Relaxed structures: F-43m AlSb(110) on R-3m CuInO2(01-12)

3 cells of AlSb(110) on 4 of CuInO2(01-12), with [001] along [01-1-1]; the film is strained by +0.9% and −1.2% in the plane and +0.4% along its normal. The learned potential PET-MAD placed the film on the substrate, for up to three pairs of terminations. DFT then relaxed up to 6 Å on each side of the interface, with the rest of the substrate held and the rest of the film rigid, and the same atoms of each slab alone.

The interface (33 Al, 36 Cu, 36 In, 72 O and 33 Sb atoms), relaxed in r2SCAN+rVV10:
210
Lattice="0 6.0915 0 -13.1971 0 0 0 0 60.48" pbc="T T F"
O -9.898 0.641 7.002
O -6.599 0.641 7.002
O -3.299 0.641 7.002
O 0 0.641 7.002
In -11.548 1.771 7.603
In -8.248 1.771 7.603
In -4.949 1.771 7.603
In -1.65 1.771 7.603
Cu -9.897 5.005 7.598
Cu -6.598 5.005 7.598
Cu -3.299 5.005 7.598
Cu 0.001 5.005 7.598
O -9.897 3.211 8.025
O -6.598 3.211 8.025
O -3.299 3.211 8.025
O 0.001 3.211 8.025
O -11.548 1.597 9.751
O -8.248 1.597 9.751
O -4.949 1.597 9.751
O -1.65 1.597 9.751
In -9.898 2.924 10.213
In -6.599 2.924 10.213
In -3.3 2.924 10.213
In 0 2.924 10.213
Cu -11.545 5.954 10.314
Cu -8.246 5.954 10.314
Cu -4.947 5.954 10.314
Cu -1.647 5.954 10.314
O -11.548 4.205 10.808
O -8.248 4.205 10.808
O -4.949 4.205 10.808
O -1.65 4.205 10.808
O -9.898 2.47 12.361
O -6.599 2.47 12.361
O -3.299 2.47 12.361
O 0 2.47 12.361
Cu -9.898 0.731 12.934
Cu -6.599 0.731 12.934
Cu -3.299 0.731 12.934
Cu 0 0.731 12.934
In -11.547 3.776 12.934
In -8.248 3.776 12.934
In -4.949 3.776 12.934
In -1.65 3.776 12.934
O -9.898 5.083 13.506
O -6.599 5.083 13.506
O -3.299 5.083 13.506
O 0 5.083 13.506
O -11.547 3.364 15.075
O -8.248 3.364 15.075
O -4.949 3.364 15.075
O -1.65 3.364 15.075
Cu -11.547 1.624 15.648
Cu -8.248 1.624 15.648
Cu -4.949 1.624 15.648
Cu -1.65 1.624 15.648
In -9.898 4.67 15.648
In -6.599 4.67 15.648
In -3.299 4.67 15.648
In 0 4.67 15.648
O -11.547 5.976 16.22
O -8.248 5.976 16.22
O -4.949 5.976 16.22
O -1.65 5.976 16.22
O -9.898 4.257 17.789
O -6.599 4.257 17.789
O -3.299 4.257 17.789
O 0 4.257 17.789
Cu -9.898 2.518 18.362
Cu -6.599 2.518 18.362
Cu -3.299 2.518 18.362
Cu 0 2.518 18.362
In -11.547 5.563 18.362
In -8.248 5.563 18.362
In -4.949 5.563 18.362
In -1.65 5.563 18.362
O -9.898 0.778 18.934
O -6.599 0.778 18.934
O -3.299 0.778 18.934
O 0 0.778 18.934
O -11.547 5.151 20.503
O -8.248 5.151 20.503
O -4.949 5.151 20.503
O -1.65 5.151 20.503
In -9.898 0.365 21.076
In -6.599 0.365 21.076
In -3.299 0.365 21.076
In 0 0.365 21.076
Cu -11.547 3.411 21.076
Cu -8.248 3.411 21.076
Cu -4.949 3.411 21.076
Cu -1.65 3.411 21.076
O -11.547 1.672 21.648
O -8.248 1.672 21.648
O -4.949 1.672 21.648
O -1.65 1.672 21.648
O -9.898 6.044 23.217
O -6.599 6.044 23.217
O -3.299 6.044 23.217
O 0 6.044 23.217
In -11.547 1.259 23.79
In -8.248 1.259 23.79
In -4.949 1.259 23.79
In -1.65 1.259 23.79
Cu -9.898 4.304 23.79
Cu -6.599 4.304 23.79
Cu -3.299 4.304 23.79
Cu 0 4.304 23.79
O -9.898 2.565 24.362
O -6.599 2.565 24.362
O -3.299 2.565 24.362
O 0 2.565 24.362
O -11.549 0.819 25.878
O -8.216 0.82 25.917
O -1.685 0.82 25.917
O -4.95 0.872 25.959
In -9.868 2.164 26.436
In -0.033 2.164 26.436
In -6.607 2.221 26.531
In -3.295 2.22 26.531
Cu -11.55 5.197 26.535
Cu -8.262 5.208 26.659
Cu -1.64 5.208 26.658
Cu -4.951 5.26 26.704
O -11.55 3.43 27.023
O -8.289 3.458 27.245
O -1.615 3.458 27.243
O -4.951 3.499 27.282
O -13.157 1.454 28.407
O -9.945 1.454 28.406
O -6.644 1.575 28.554
O -3.26 1.575 28.555
Cu -13.052 5.708 28.784
Cu -10.068 5.713 28.797
Cu -6.71 5.816 28.815
Cu -3.194 5.816 28.816
In -11.552 2.654 29.055
In -8.343 2.67 29.443
In -1.561 2.672 29.443
In -4.952 2.759 29.403
O -12.894 4.121 29.854
O -10.236 4.128 29.866
O -6.8 4.229 29.903
O -3.111 4.227 29.903
Al -11.57 4.988 30.892
Sb -9.266 0.777 31.447
Sb -0.65 0.771 31.446
Al -7.065 5.288 31.363
Al -2.853 5.284 31.365
Sb -4.957 0.847 31.546
Sb -11.56 3.873 33.41
Al -9.36 2.328 33.596
Al -0.559 2.322 33.597
Sb -7.154 3.839 33.607
Sb -2.766 3.834 33.607
Al -4.962 2.337 33.724
Al -11.56 5.337 35.69
Sb -9.386 0.802 35.775
Sb -4.962 0.761 35.831
Sb -0.538 0.8 35.777
Al -7.185 5.389 35.768
Al -2.739 5.387 35.767
Al -9.36 2.335 37.947
Al -4.961 2.335 37.947
Al -0.562 2.335 37.947
Sb -11.56 3.853 37.947
Sb -7.161 3.853 37.947
Sb -2.762 3.853 37.947
Sb -9.36 0.807 40.134
Sb -4.961 0.807 40.134
Sb -0.562 0.807 40.134
Al -11.56 5.381 40.134
Al -7.161 5.381 40.134
Al -2.762 5.381 40.134
Al -9.36 2.335 42.322
Al -4.961 2.335 42.322
Al -0.562 2.335 42.322
Sb -11.56 3.853 42.322
Sb -7.161 3.853 42.322
Sb -2.762 3.853 42.322
Sb -9.36 0.807 44.509
Sb -4.961 0.807 44.509
Sb -0.562 0.807 44.509
Al -11.56 5.381 44.509
Al -7.161 5.381 44.509
Al -2.762 5.381 44.509
Al -9.36 2.335 46.697
Al -4.961 2.335 46.697
Al -0.562 2.335 46.697
Sb -11.56 3.853 46.697
Sb -7.161 3.853 46.697
Sb -2.762 3.853 46.697
Sb -9.359 0.837 48.907
Sb -4.96 0.837 48.907
Sb -0.561 0.837 48.907
Al -11.561 5.403 48.858
Al -7.162 5.403 48.858
Al -2.763 5.403 48.858
Sb -11.558 3.838 51.025
Sb -7.159 3.838 51.025
Sb -2.76 3.838 51.025
Al -9.358 2.31 51.166
Al -4.959 2.31 51.166
Al -0.56 2.31 51.166
Al -11.568 5.867 52.7
Al -7.169 5.867 52.7
Al -2.77 5.867 52.7
Sb -9.366 1.009 53.504
Sb -4.967 1.009 53.504
Sb -0.568 1.009 53.504

The strained slab of F-43m AlSb(110) alone (33 Al and 33 Sb atoms), relaxed in r2SCAN+rVV10:
66
Lattice="0 6.0915 0 -13.1971 0 0 0 0 35.84" pbc="T T F"
Sb -9.372 1 6.739
Sb -4.972 0.999 6.739
Sb -0.573 1 6.738
Al -11.574 5.857 7.542
Al -7.176 5.858 7.541
Al -2.775 5.857 7.541
Al -9.364 2.3 9.078
Al -4.965 2.298 9.078
Al -0.566 2.298 9.077
Sb -11.564 3.826 9.217
Sb -7.164 3.826 9.216
Sb -2.765 3.826 9.216
Sb -9.366 0.823 11.336
Sb -4.967 0.822 11.337
Sb -0.567 0.823 11.336
Al -11.567 5.391 11.385
Al -7.168 5.391 11.384
Al -2.769 5.391 11.384
Al -9.366 2.323 13.544
Al -4.967 2.323 13.544
Al -0.568 2.323 13.544
Sb -11.565 3.841 13.544
Sb -7.166 3.841 13.544
Sb -2.767 3.841 13.544
Sb -9.366 0.795 15.732
Sb -4.967 0.795 15.732
Sb -0.568 0.795 15.732
Al -11.565 5.369 15.732
Al -7.166 5.369 15.732
Al -2.767 5.369 15.732
Al -9.366 2.323 17.919
Al -4.967 2.323 17.919
Al -0.568 2.323 17.919
Sb -11.565 3.841 17.919
Sb -7.166 3.841 17.919
Sb -2.767 3.841 17.919
Sb -9.366 0.795 20.107
Sb -4.967 0.795 20.107
Sb -0.568 0.795 20.107
Al -11.565 5.369 20.107
Al -7.166 5.369 20.107
Al -2.767 5.369 20.107
Al -9.366 2.323 22.294
Al -4.967 2.323 22.294
Al -0.568 2.323 22.294
Sb -11.565 3.841 22.294
Sb -7.166 3.841 22.294
Sb -2.767 3.841 22.294
Sb -9.365 0.825 24.504
Sb -4.966 0.825 24.504
Sb -0.567 0.825 24.504
Al -11.567 5.391 24.456
Al -7.168 5.391 24.456
Al -2.769 5.391 24.456
Sb -11.564 3.826 26.622
Sb -7.165 3.826 26.622
Sb -2.766 3.826 26.622
Al -9.364 2.298 26.764
Al -4.965 2.298 26.764
Al -0.566 2.298 26.764
Al -11.574 5.855 28.298
Al -7.175 5.855 28.298
Al -2.776 5.855 28.298
Sb -9.371 0.997 29.102
Sb -4.972 0.997 29.102
Sb -0.573 0.997 29.102
